Relaxed surfaces of NiBi2 (C2/m)

Miller indices refer to the conventional cell with roughly a = 12.8 Å, b = 4.0 Å, c = 5.5 Å, beta = 101.0°. A slab's termination, or an adsorbate's site, needn't be the most stable one. Unless it was free, the lattice is the bulk crystal's, which may come from another functional.

A (100) slab (8 Bi and 4 Ni atoms), relaxed in RPBE:
12
Lattice="4.1442 0 0 0 5.6245 0 0 0 25.1889" pbc="T T F"
Bi 0 0.39 7.314
Bi 2.072 3.006 8.117
Ni 2.072 0.271 9.107
Ni 0 1.864 9.612
Bi 0 4.642 10.418
Bi 2.072 1.724 11.449
Bi 2.072 4.757 13.74
Bi 0 1.838 14.771
Ni 0 4.617 15.577
Ni 2.072 0.585 16.082
Bi 2.072 3.474 17.071
Bi 0 0.466 17.875

A (100) slab with O added as an adsorbate (16 Bi, 8 Ni and 1 O atoms), relaxed in RPBE with the first 14 atoms held:
25
Lattice="4.1442 5.6245 0 -4.1442 5.6245 0 0 0 25.1889" pbc="T T F"
Bi 0 0.39 6.064
Bi 0 6.014 6.064
Bi -2.072 3.006 6.867
Bi 2.072 3.006 6.867
Ni -2.072 5.895 7.857
Ni 2.072 5.895 7.857
Ni 0 1.864 8.362
Ni 0 7.488 8.362
Bi 0 4.642 9.168
Bi 0 10.266 9.168
Bi -2.072 7.348 10.199
Bi 2.072 7.348 10.199
Bi -2.072 4.757 12.49
Bi 2.072 4.757 12.49
Bi 0 7.441 13.416
Bi 0.001 1.94 13.524
Ni 0 4.749 14.206
Ni 0 10.241 14.315
Ni -2.054 6.222 14.831
Ni 2.055 6.222 14.829
Bi -2.284 3.31 15.863
Bi 2.291 3.305 15.867
Bi 0 0.611 16.554
Bi 0.003 5.939 16.735
O 0 8.121 17.13

A (100) slab with O added as an adsorbate (16 Bi, 8 Ni and 1 O atoms), relaxed in RPBE with the first 14 atoms held:
25
Lattice="4.1442 5.6245 0 -4.1442 5.6245 0 0 0 25.1889" pbc="T T F"
Bi 0 0.39 6.064
Bi 0 6.014 6.064
Bi -2.072 3.006 6.867
Bi 2.072 3.006 6.867
Ni -2.072 5.895 7.857
Ni 2.072 5.895 7.857
Ni 0 1.864 8.362
Ni 0 7.488 8.362
Bi 0 4.642 9.168
Bi 0 10.266 9.168
Bi -2.072 7.348 10.199
Bi 2.072 7.348 10.199
Bi -2.072 4.757 12.49
Bi 2.072 4.757 12.49
Bi 0 1.773 13.504
Bi 0 7.553 13.504
Ni 0 10.274 14.244
Ni 0 4.698 14.263
Ni -2.061 6.184 14.87
Ni 2.061 6.184 14.87
Bi -1.892 3.469 15.873
Bi 1.892 3.469 15.873
Bi 0 0.321 16.628
Bi 0 6.215 16.692
O 0 4.069 17.29

A (100) slab with CO added as an adsorbate (16 Bi, 1 C, 8 Ni and 1 O atoms), relaxed in RPBE with the first 14 atoms held:
26
Lattice="4.1442 5.6245 0 -4.1442 5.6245 0 0 0 25.1889" pbc="T T F"
Bi 0 0.39 6.064
Bi 0 6.014 6.064
Bi -2.072 3.006 6.867
Bi 2.072 3.006 6.867
Ni -2.072 5.895 7.857
Ni 2.072 5.895 7.857
Ni 0 1.864 8.362
Ni 0 7.488 8.362
Bi 0 4.642 9.168
Bi 0 10.266 9.168
Bi -2.072 7.348 10.199
Bi 2.072 7.348 10.199
Bi -2.072 4.757 12.49
Bi 2.072 4.757 12.49
Bi 0 1.834 13.526
Bi 0 7.458 13.525
Ni 0 4.626 14.326
Ni 0 10.249 14.326
Ni -2.072 6.209 14.827
Ni 2.072 6.208 14.827
Bi -2.072 3.485 15.826
Bi 2.072 3.483 15.825
Bi 0 0.493 16.618
Bi 0 6.119 16.618
C -0.006 0.759 21.223
O 0.486 1.613 21.795

A (100) slab (8 Bi and 4 Ni atoms), relaxed in r2SCAN+rVV10:
12
Lattice="4.037 0 0 0 5.511 0 0 0 24.8967" pbc="T T F"
Bi 0 0.405 7.311
Bi 2.019 2.946 8.08
Ni 2.019 0.282 9.08
Ni 0 1.855 9.578
Bi 0 4.554 10.338
Bi 2.019 1.699 11.38
Bi 2.019 4.658 13.517
Bi 0 1.803 14.558
Ni 0 4.503 15.319
Ni 2.019 0.565 15.817
Bi 2.019 3.411 16.817
Bi 0 0.442 17.586

A (001) slab (12 Bi and 6 Ni atoms), relaxed in r2SCAN+rVV10:
18
Lattice="4.037 0 0 2.0185 6.4395 0 0 0 28.769" pbc="T T F"
Bi 4.037 2.553 7.338
Bi 4.037 5.611 7.711
Ni 2.019 3.993 8.336
Bi 2.019 1.882 9.928
Ni 4.037 3.746 9.853
Bi 2.019 5.329 10.674
Bi 4.037 3.281 12.595
Bi 2.019 0.168 13.356
Ni 2.019 4.809 13.59
Ni 4.037 4.624 15.179
Bi 2.019 2.826 15.413
Bi 2.019 6.152 16.174
Bi 4.037 4.104 18.095
Bi 2.019 1.112 18.841
Ni 2.019 5.687 18.916
Ni 4.037 5.441 20.433
Bi 2.019 3.822 21.058
Bi 4.037 0.441 21.431

A (20-1) slab (12 Bi and 6 Ni atoms), relaxed in r2SCAN+rVV10:
18
Lattice="4.037 0 0 2.0185 7.6802 0 0 0 28.07" pbc="T T F"
Bi 4.037 7.264 7.55
Bi 2.019 5.036 8.76
Ni 2.019 7.641 9.317
Bi 2.019 1.535 9.964
Ni 4.037 6.304 10.129
Bi 4.037 4.088 11.717
Bi 2.019 6.838 11.841
Bi 2.019 1.826 13.427
Ni 2.019 4.479 13.495
Ni 4.037 3.202 14.575
Bi 4.037 5.855 14.643
Bi 4.037 0.842 16.229
Bi 2.019 3.592 16.353
Ni 2.019 1.377 17.941
Bi 4.037 6.145 18.106
Ni 4.037 0.039 18.753
Bi 4.037 2.644 19.31
Bi 2.019 0.416 20.52

A (31-1) slab (20 Bi and 10 Ni atoms), relaxed in r2SCAN+rVV10:
30
Lattice="6.8315 0 0 2.3123 7.5969 0 0 0 26.2089" pbc="T T F"
Bi 3.773 3.197 7.374
Bi 7.224 2.464 7.584
Bi 6.946 6.852 7.589
Ni 1.631 4.722 7.83
Bi 3.742 6.373 7.928
Ni 5.898 4.579 8.311
Ni 5.647 6.559 9.985
Bi 1.991 1.325 10.176
Bi 7.737 4.867 10.298
Bi 4.365 4.053 10.435
Ni 3.211 6.49 10.731
Bi 5.558 0.553 10.77
Ni 0.957 0.73 12.655
Bi 5.431 6.684 12.669
Bi 6.44 2.999 12.985
Bi 2.126 5.995 13.224
Bi 3.135 2.31 13.54
Ni 5.296 0.667 13.554
Bi 0.695 0.844 15.439
Ni 5.355 2.504 15.478
Bi 4.201 4.941 15.774
Bi 7.66 4.126 15.91
Bi 4.262 0.072 16.033
Ni 2.919 2.434 16.224
Ni 2.668 4.415 17.898
Bi 4.824 2.621 18.281
Ni 6.935 4.272 18.379
Bi 1.62 2.141 18.62
Bi 8.173 6.53 18.625
Bi 4.793 5.797 18.835

A (401) slab (20 Bi and 10 Ni atoms), relaxed in r2SCAN+rVV10:
30
Lattice="4.037 0 0 2.0185 13.7352 0 0 0 28.8958" pbc="T T F"
Bi 2.019 10.35 7.252
Ni 4.037 9.819 8.909
Bi 4.037 12.526 9.158
Bi 2.019 8.143 9.281
Bi 4.037 1.749 9.872
Ni 2.019 10.906 9.99
Ni 2.019 0.818 11.393
Bi 4.037 9.839 11.517
Bi 2.019 3.647 11.721
Bi 2.019 12.853 11.914
Bi 4.037 6.608 12.325
Ni 4.037 1.988 12.53
Ni 2.019 5.708 13.887
Bi 2.019 1.079 14.061
Bi 2.019 8.552 14.367
Bi 4.037 4.035 14.529
Bi 4.037 11.508 14.834
Ni 4.037 6.879 15.009
Ni 2.019 10.599 16.365
Bi 2.019 5.979 16.571
Bi 2.019 13.469 16.982
Bi 4.037 8.94 17.175
Bi 2.019 2.748 17.378
Ni 4.037 11.769 17.503
Ni 4.037 1.681 18.906
Bi 2.019 10.838 19.024
Bi 4.037 4.444 19.615
Bi 2.019 0.061 19.738
Ni 2.019 2.768 19.987
Bi 4.037 2.237 21.644

A (011) slab (28 Bi and 14 Ni atoms), relaxed in r2SCAN+rVV10:
42
Lattice="6.8315 0 0 -1.8813 12.7408 0 0 0 27.0387" pbc="T T F"
Bi 0.018 10.178 6.999
Bi 4.048 8.508 7.601
Ni 1.877 9.584 8.667
Bi 0.149 1.022 8.776
Bi 3.645 1.755 9.061
Ni -0.717 9.149 9.215
Bi 0.361 11.538 9.844
Bi 3.92 10.471 10.109
Ni 1.445 2.656 10.272
Bi 4.754 7.131 10.396
Bi 1.266 7.935 10.545
Ni 5.748 2.263 10.691
Bi -0.017 4.499 11.469
Bi 3.549 3.743 11.573
Ni -0.925 9.19 11.711
Bi 4.404 0.48 12.085
Ni 3.442 8.714 12.184
Bi 0.918 1.203 12.379
Bi 1.245 9.954 13.211
Ni 5.649 2.648 13.272
Bi 4.616 10.797 13.453
Bi 2.32 6.729 13.586
Ni 3.17 2.137 13.766
Bi 5.691 7.572 13.828
Bi 1.069 3.583 14.66
Ni 3.495 8.812 14.855
Bi 4.414 4.305 14.954
Ni 1.03 8.336 15.328
Bi 5.269 1.042 15.466
Bi 2.003 0.286 15.569
Ni 3.07 2.522 16.348
Bi -1.161 9.59 16.494
Bi 2.183 10.395 16.643
Ni 0.541 2.13 16.767
Bi 3.017 7.055 16.93
Bi -0.255 5.988 17.194
Ni 0.823 8.377 17.823
Bi 5.173 3.031 17.978
Bi 1.838 3.763 18.263
Ni 5.059 7.942 18.371
Bi 2.889 9.018 19.438
Bi 0.088 7.348 20.04

A (11-1) slab (20 Bi and 10 Ni atoms), relaxed in r2SCAN+rVV10:
30
Lattice="6.7484 0 0 2.1598 6.4811 0 0 0 29.5445" pbc="T T F"
Bi 3.573 5.679 7.432
Bi 3.286 2.199 7.464
Ni 5.141 3.88 8.388
Ni 5.64 6.362 8.847
Bi 7.609 4.602 9.077
Bi 5.766 1.421 9.291
Bi 2.594 1.738 10.584
Bi 4.424 4.78 10.715
Ni 6.676 6.235 11.191
Ni 4.901 2.231 11.888
Bi 6.779 0.376 12.474
Bi 7.025 3.792 12.586
Bi 3.603 0.285 13.688
Bi 3.825 3.734 13.923
Ni 5.667 1.864 14.422
Ni 6.167 4.328 15.123
Bi 1.26 2.458 15.621
Bi 8.231 5.908 15.857
Bi 4.809 2.401 16.959
Bi 5.054 5.817 17.071
Ni 6.933 3.962 17.656
Ni 7.317 6.439 18.353
Bi 0.661 1.413 18.83
Bi 2.492 4.455 18.96
Bi 6.067 4.771 20.254
Bi 4.225 1.59 20.467
Ni 8.353 6.311 20.697
Ni 6.693 2.312 21.156
Bi 1.512 0.514 22.112
Bi 1.799 3.994 22.081

A (201) slab (16 Bi and 8 Ni atoms), relaxed in r2SCAN+rVV10:
24
Lattice="4.037 0 0 2.0185 9.2027 0 0 0 29.7557" pbc="T T F"
Bi 2.019 4.098 7.185
Bi 2.019 1.405 8.505
Ni 4.037 3.119 8.619
Bi 4.037 5.649 9.616
Ni 2.019 3.853 9.956
Bi 2.019 8.26 11.026
Bi 4.037 2.407 11.125
Ni 4.037 6.958 12.277
Bi 2.019 5.15 12.368
Bi 2.019 0.353 13.49
Ni 2.019 7.767 13.678
Bi 4.037 3.087 14.817
Bi 4.037 6.498 14.938
Ni 2.019 1.817 16.077
Bi 4.037 0.028 16.266
Bi 2.019 4.434 17.388
Ni 4.037 2.626 17.479
Bi 4.037 7.177 18.631
Bi 2.019 1.324 18.729
Ni 2.019 5.731 19.8
Bi 4.037 3.935 20.139
Ni 4.037 6.465 21.136
Bi 2.019 8.179 21.251
Bi 2.019 5.486 22.571

A (110) slab (16 Bi and 8 Ni atoms), relaxed in r2SCAN+rVV10:
24
Lattice="5.511 0 0 -1.166 6.6469 0 0 0 28.6049" pbc="T T F"
Bi 4.198 2.288 7.198
Ni 1.243 2.789 7.789
Bi 2.837 4.905 8.09
Bi 1.546 0.458 8.852
Ni 3.02 2.643 9.604
Bi 0.127 3.55 9.95
Bi 4.16 0.684 11.042
Ni 1.393 1.545 11.309
Bi 2.851 3.731 12.064
Bi 0.327 5.886 12.736
Ni 2.967 1.393 13.409
Bi 0.187 2.245 13.659
Bi 2.992 6.145 14.946
Ni 1.378 0.35 15.196
Bi 2.851 2.504 15.869
Bi 0.328 4.659 16.54
Ni 2.952 0.198 17.296
Bi 0.185 1.059 17.563
Bi 3.052 4.84 18.655
Ni 0.159 5.747 19.001
Bi 2.799 1.285 19.753
Bi 0.342 3.485 20.515
Ni 1.935 5.601 20.816
Bi -1.019 6.102 21.406

A (511) slab (24 Bi and 12 Ni atoms), relaxed in r2SCAN+rVV10:
36
Lattice="6.8315 0 0 -1.8079 10.867 0 0 0 28.7043" pbc="T T F"
Bi 3.887 4.684 8.328
Bi 4.699 1.68 9.134
Bi -0.173 6.288 9.238
Bi 1.128 2.021 9.793
Ni 1.658 4.571 9.823
Ni 5.949 3.913 9.867
Bi 0.495 9.778 11.06
Bi 3.702 4.01 11.395
Ni 3.445 1.329 11.508
Ni 5.893 2.118 11.603
Bi 3.78 10.295 11.692
Bi 0.209 4.674 12.103
Bi 4.953 7.149 12.897
Bi 1.257 1.343 13.092
Ni -0.756 9.549 13.445
Ni 1.681 10.366 13.403
Bi 1.484 7.686 13.627
Bi 4.568 1.886 13.926
Bi 2.621 4.531 14.779
Bi 3.897 9.597 15.077
Ni 3.7 6.917 15.302
Ni -0.694 7.735 15.26
Bi 5.932 5.074 15.612
Bi 0.429 10.134 15.808
Bi 0.149 1.743 16.601
Bi 1.601 6.989 17.012
Ni 1.296 4.298 17.101
Ni 3.744 5.088 17.196
Bi 3.487 2.407 17.309
Bi 4.887 7.506 17.644
Ni 1.24 2.503 18.837
Ni 5.531 1.846 18.881
Bi 6.061 4.395 18.911
Bi 0.531 0.129 19.466
Bi 2.49 4.737 19.57
Bi 3.302 1.732 20.377

A (60-1) slab (20 Bi and 10 Ni atoms), relaxed in r2SCAN+rVV10:
30
Lattice="4.037 0 0 2.0185 16.6208 0 0 0 26.439" pbc="T T F"
Bi 4.037 10.807 7.441
Bi 2.019 13.268 7.599
Bi 2.019 8.312 9.241
Ni 2.019 11.101 9.27
Ni 4.037 12.682 9.332
Bi 4.037 5.626 9.49
Bi 2.019 13.682 10.716
Bi 4.037 10.565 10.94
Ni 4.037 7.773 11.009
Ni 2.019 6.113 11.196
Bi 2.019 3.21 11.386
Bi 4.037 0.562 11.513
Bi 2.019 8.288 12.742
Bi 4.037 5.491 12.877
Ni 4.037 2.722 13.174
Ni 2.019 1.038 13.266
Bi 4.037 14.89 13.562
Bi 2.019 12.094 13.697
Bi 2.019 3.198 14.926
Bi 4.037 0.551 15.053
Ni 2.019 14.268 15.243
Ni 4.037 12.608 15.43
Bi 4.037 9.816 15.499
Bi 2.019 6.699 15.723
Bi 4.037 14.755 16.949
Ni 4.037 7.7 17.107
Ni 2.019 9.28 17.169
Bi 2.019 12.069 17.198
Bi 2.019 7.113 18.84
Bi 4.037 9.574 18.998
